Relaxed crystal structures

Cs2LiLa(BO3)2 (Pbcm), relaxed in r2SCAN:
{"group": "Pbcm", "cell": {"a": 7.301, "b": 10.066, "c": 10.416}, "sites": [["Cs", "8e", 0.2253, 0.0763, 0.0533], ["Li", "4d", 0.055, 0.3373, 0.25], ["La", "4d", 0.3561, 0.7253, 0.25], ["B", "4c", 0.8169, 0.25, 0], ["B", "4d", 0.3434, 0.4289, 0.25], ["O", "4c", 0.626, 0.25, 0], ["O", "4d", 0.191, 0.51, 0.25], ["O", "4d", 0.3194, 0.2924, 0.25], ["O", "4d", 0.484, 0.9839, 0.25], ["O", "8e", 0.094, 0.7115, 0.6101]]}

Ca3La3(BO3)5 (P63mc), relaxed in r2SCAN:
{"group": "P6_3mc", "cell": {"a": 10.52, "c": 6.393}, "sites": [["Ca", "6c", 0.473, 0.527, 0], ["La", "6c", 0.1563, 0.8437, 0.3202], ["B", "2a", 0, 0, 0.4852], ["B", "2b", "1/3", "2/3", 0.3355], ["B", "6c", 0.1989, 0.8011, 0.7863], ["O", "6c", 0.0754, 0.9246, 0.9786], ["O", "6c", 0.2265, 0.7735, 0.9839], ["O", "6c", 0.4096, 0.5904, 0.3351], ["O", "12d", 0.0724, 0.3738, 0.685]]}
